Relaxed structures from a DFT study of these cases:
- Re (P63/mmc)
- pseudomorphic Re on Au(100)

They can include metastable forms and reference structures, such as a clean host or a free molecule. Learned potentials proposed many of the starting structures, and made any amorphous part.

Whole layers (Au9Re, net moment 1 μB), relaxed in r2SCAN+rVV10 with the first 2 atoms held:
10
Lattice="2.8996 0 0 0 2.8996 0 0 0 38.4" pbc="T T F"
Au 0 0 2
Au 1.45 1.45 4.05
Au 0 0 6.101
Au 1.45 1.45 8.157
Au 0 0 10.213
Au 1.45 1.45 12.27
Au 0 0 14.322
Au 1.45 1.45 16.391
Au 0 0 18.476
Re 1.45 1.45 20.327

Whole layers (Au9Re), relaxed in PBEsol with the first 2 atoms held:
10
Lattice="2.8872 0 0 0 2.8872 0 0 0 38.236" pbc="T T F"
Au 0 0 1.991
Au 1.444 1.444 4.033
Au 0 0 6.071
Au 1.444 1.444 8.115
Au 0 0 10.158
Au 1.444 1.444 12.204
Au 0 0 14.245
Au 1.444 1.444 16.3
Au 0 0 18.382
Re 1.444 1.444 20.208

Whole layers (Au9Re), relaxed in rev-vdW-DF2 with the first 2 atoms held:
10
Lattice="2.9225 0 0 0 2.9225 0 0 0 38.7026" pbc="T T F"
Au 0 0 2.016
Au 1.461 1.461 4.082
Au 0 0 6.147
Au 1.461 1.461 8.218
Au 0 0 10.288
Au 1.461 1.461 12.36
Au 0 0 14.428
Au 1.461 1.461 16.509
Au 0 0 18.617
Re 1.461 1.461 20.454

Whole layers (Au9Re, net moment 0.9 μB), relaxed in RPBE with the first 2 atoms held:
10
Lattice="2.9686 0 0 0 2.9686 0 0 0 39.3132" pbc="T T F"
Au 0 0 2.048
Au 1.484 1.484 4.147
Au 0 0 6.245
Au 1.484 1.484 8.351
Au 0 0 10.456
Au 1.484 1.484 12.562
Au 0 0 14.664
Au 1.484 1.484 16.782
Au 0 0 18.922
Re 1.484 1.484 20.763

Whole layers (Au9Re2), relaxed in r2SCAN+rVV10 with the first 2 atoms held:
11
Lattice="2.8996 0 0 0 2.8996 0 0 0 38.4" pbc="T T F"
Au 0 0 2
Au 1.45 1.45 4.05
Au 0 0 6.1
Au 1.45 1.45 8.155
Au 0 0 10.209
Au 1.45 1.45 12.264
Au 0 0 14.315
Au 1.45 1.45 16.371
Au 0 0 18.424
Re 1.45 1.45 20.566
Re 0 0 21.991

Whole layers (Au9Re2), relaxed in PBEsol with the first 2 atoms held:
11
Lattice="2.8872 0 0 0 2.8872 0 0 0 38.236" pbc="T T F"
Au 0 0 1.991
Au 1.444 1.444 4.033
Au 0 0 6.07
Au 1.444 1.444 8.112
Au 0 0 10.155
Au 1.444 1.444 12.199
Au 0 0 14.238
Au 1.444 1.444 16.284
Au 0 0 18.332
Re 1.444 1.444 20.46
Re 0 0 21.904

Whole layers (Au9Re2), relaxed in rev-vdW-DF2 with the first 2 atoms held:
11
Lattice="2.9225 0 0 0 2.9225 0 0 0 38.7026" pbc="T T F"
Au 0 0 2.016
Au 1.461 1.461 4.082
Au 0 0 6.146
Au 1.461 1.461 8.216
Au 0 0 10.285
Au 1.461 1.461 12.356
Au 0 0 14.422
Au 1.461 1.461 16.495
Au 0 0 18.567
Re 1.461 1.461 20.716
Re 0 0 22.146

Whole layers (Au9Re2), relaxed in RPBE with the first 2 atoms held:
11
Lattice="2.9686 0 0 0 2.9686 0 0 0 39.3132" pbc="T T F"
Au 0 0 2.048
Au 1.484 1.484 4.147
Au 0 0 6.243
Au 1.484 1.484 8.347
Au 0 0 10.449
Au 1.484 1.484 12.553
Au 0 0 14.653
Au 1.484 1.484 16.759
Au 0 0 18.862
Re 1.484 1.484 21.048
Re 0 0 22.449

Whole layers (Au9Re3), relaxed in r2SCAN+rVV10 with the first 2 atoms held:
12
Lattice="2.8996 0 0 0 2.8996 0 0 0 38.4" pbc="T T F"
Au 0 0 2
Au 1.45 1.45 4.05
Au 0.001 0.001 6.101
Au 1.452 1.452 8.155
Au 0.003 0.003 10.21
Au 1.453 1.453 12.263
Au 0.003 0.003 14.317
Au 1.451 1.451 16.372
Au 2.899 2.899 18.438
Re 1.448 1.448 20.413
Re 2.898 2.898 22.216
Re 1.448 1.448 23.881

Whole layers (Au9Re3), relaxed in PBEsol with the first 2 atoms held:
12
Lattice="2.8872 0 0 0 2.8872 0 0 0 38.236" pbc="T T F"
Au 0 0 1.991
Au 1.444 1.444 4.033
Au 0.001 0.001 6.073
Au 1.445 1.445 8.117
Au 0.002 0.002 10.161
Au 1.446 1.446 12.205
Au 0.002 0.002 14.249
Au 1.445 1.445 16.295
Au 0.002 0.002 18.358
Re 1.446 1.446 20.325
Re 0.002 0.002 22.14
Re 1.446 1.446 23.814

Whole layers (Au9Re3), relaxed in rev-vdW-DF2 with the first 2 atoms held:
12
Lattice="2.9225 0 0 0 2.9225 0 0 0 38.7026" pbc="T T F"
Au 0 0 2.016
Au 1.461 1.461 4.082
Au 0.001 0.001 6.147
Au 1.463 1.463 8.216
Au 0.003 0.003 10.286
Au 1.466 1.466 12.354
Au 0.005 0.005 14.423
Au 1.468 1.468 16.493
Au 0.007 0.007 18.579
Re 1.469 1.469 20.559
Re 0.008 0.008 22.37
Re 1.47 1.47 24.031

Whole layers (Au9Re3), relaxed in RPBE with the first 2 atoms held:
12
Lattice="2.9686 0 0 0 2.9686 0 0 0 39.3132" pbc="T T F"
Au 0 0 2.048
Au 1.484 1.484 4.147
Au 0 0 6.244
Au 1.485 1.485 8.349
Au 0.001 0.001 10.453
Au 1.486 1.486 12.556
Au 0.003 0.003 14.659
Au 1.488 1.488 16.763
Au 0.004 0.004 18.881
Re 1.489 1.489 20.865
Re 0.004 0.004 22.683
Re 1.488 1.488 24.285

Whole layers (Au9Re3), relaxed in RPBE with the first 2 atoms held:
12
Lattice="2.9686 0 0 0 2.9686 0 0 0 39.3132" pbc="T T F"
Au 0 0 2.048
Au 1.484 1.484 4.147
Au 0.012 2.965 6.243
Au 1.509 1.476 8.345
Au 0.037 2.958 10.448
Au 1.532 1.472 12.55
Au 0.055 2.955 14.652
Au 1.544 1.472 16.755
Au 0.075 0.002 18.874
Re 1.637 1.565 20.866
Re 2.959 2.886 22.683
Re 1.553 1.48 24.285

Whole layers (Au9Re3), relaxed in r2SCAN+rVV10 with the first 2 atoms held:
12
Lattice="2.8996 0 0 0 2.8996 0 0 0 38.4" pbc="T T F"
Au 0 0 2
Au 1.45 1.45 4.05
Au 0.003 0.004 6.101
Au 1.456 1.458 8.155
Au 0.009 0.013 10.21
Au 1.461 1.466 12.263
Au 0.013 0.019 14.317
Au 1.465 1.472 16.371
Au 0.021 0.029 18.438
Re 1.512 1.52 20.414
Re 2.873 2.881 22.218
Re 1.475 1.483 23.877

Whole layers (Au9Re), relaxed in r2SCAN+rVV10 with the first 2 atoms held:
10
Lattice="2.8996 0 0 0 2.8996 0 0 0 38.4" pbc="T T F"
Au 0 0 2
Au 1.45 1.45 4.05
Au 0 0 6.098
Au 1.45 1.45 8.153
Au 0 0 10.203
Au 1.45 1.45 12.254
Au 0 0 14.315
Au 1.45 1.45 16.382
Re 0 0 18.283
Au 1.45 1.45 20.094

Whole layers (Au9Re), relaxed in PBEsol with the first 2 atoms held:
10
Lattice="2.8872 0 0 0 2.8872 0 0 0 38.236" pbc="T T F"
Au 0 0 1.991
Au 1.444 1.444 4.033
Au 0 0 6.07
Au 1.444 1.444 8.114
Au 0 0 10.155
Au 1.444 1.444 12.197
Au 0 0 14.248
Au 1.444 1.444 16.309
Re 0 0 18.208
Au 1.444 1.444 20.015

Whole layers (Au9Re), relaxed in rev-vdW-DF2 with the first 2 atoms held:
10
Lattice="2.9225 0 0 0 2.9225 0 0 0 38.7026" pbc="T T F"
Au 0 0 2.016
Au 1.461 1.461 4.082
Au 0 0 6.144
Au 1.461 1.461 8.215
Au 0 0 10.281
Au 1.461 1.461 12.349
Au 0 0 14.427
Au 1.461 1.461 16.51
Re 0 0 18.415
Au 1.461 1.461 20.234

Whole layers (Au9Re), relaxed in RPBE with the first 2 atoms held:
10
Lattice="2.9686 0 0 0 2.9686 0 0 0 39.3132" pbc="T T F"
Au 0 0 2.048
Au 1.484 1.484 4.147
Au 0 0 6.242
Au 1.484 1.484 8.347
Au 0 0 10.447
Au 1.484 1.484 12.549
Au 0 0 14.661
Au 1.484 1.484 16.778
Re 0 0 18.686
Au 1.484 1.484 20.5
